Relaxed structures: P63/mmc MnSb(10-10) on Pm-3m BaZrO3(110)

1 cell of MnSb(10-10) on 1 of BaZrO3(110), with [1-210] along [001]; the film is strained by +2.9% and +1.7% in the plane and −2.5% along its normal. The learned potential PET-MAD placed the film on the substrate, for up to three pairs of terminations. DFT then relaxed up to 6 Å on each side of the interface, with the rest of the substrate held and the rest of the film rigid, and the same atoms of each slab alone.

The interface (7 Ba, 8 Mn, 21 O, 8 Sb and 7 Zr atoms), relaxed in r2SCAN+rVV10:
51
Lattice="4.1947 0 0 0 5.9322 0 0 0 48" pbc="T T F"
O 2.1 4.788 7.187
O 0.003 2.798 8.129
Ba 0.002 0.053 8.181
Zr 2.099 3.191 8.253
O 2.098 1.334 9.575
O 2.096 4.259 9.901
Zr 2.097 0.036 11.185
Ba 0.001 2.973 11.231
O 0.001 5.914 11.183
O 2.097 1.483 12.683
O 2.097 4.449 12.683
Ba 0 0 14.166
O 0 2.966 14.166
Zr 2.097 2.966 14.166
O 2.097 1.483 15.649
O 2.097 4.449 15.649
O 0 0 17.132
Zr 2.097 0 17.132
Ba 0 2.966 17.132
O 2.097 1.483 18.615
O 2.097 4.449 18.615
Ba 0 0 20.098
O 0 2.966 20.098
Zr 2.097 2.966 20.098
O 2.097 1.483 21.581
O 2.097 4.449 21.581
O 0 0.013 23.025
Ba 0 2.95 23.05
Zr 2.098 5.93 23.054
O 2.097 4.376 24.481
O 2.098 1.336 24.703
O 0 3.086 25.669
Ba 0 5.728 25.856
Zr 2.098 3.008 26.029
O 2.1 4.506 27.456
Sb 0.006 1.761 28.481
Mn 2.102 0.089 29.046
Mn 2.103 3.282 29.276
Sb 0.005 4.741 30.481
Sb 2.103 1.718 31.652
Mn 0.005 0.255 32.84
Mn 0.005 3.214 32.837
Sb 2.103 4.693 34.011
Sb 0.005 1.727 35.171
Mn 2.103 0.244 36.331
Mn 2.103 3.21 36.331
Sb 0.005 4.693 37.492
Sb 2.103 1.727 38.652
Mn 0.005 0.244 39.812
Mn 0.005 3.21 39.812
Sb 2.103 4.693 40.973

The strained slab of P63/mmc MnSb(10-10) alone (8 Mn and 8 Sb atoms), relaxed in r2SCAN+rVV10:
16
Lattice="4.1947 0 0 0 5.9322 0 0 0 25.92" pbc="T T F"
Sb 0.008 1.799 6.582
Mn 2.105 0.387 7.76
Mn 2.105 3.21 7.76
Sb 0.007 4.764 8.745
Sb 2.105 1.798 10.144
Mn 0.007 0.292 11.188
Mn 0.007 3.304 11.188
Sb 2.105 4.764 12.38
Sb 0.007 1.798 13.54
Mn 2.105 0.315 14.7
Mn 2.105 3.281 14.7
Sb 0.007 4.764 15.861
Sb 2.105 1.798 17.021
Mn 0.007 0.315 18.182
Mn 0.007 3.281 18.182
Sb 2.105 4.764 19.342
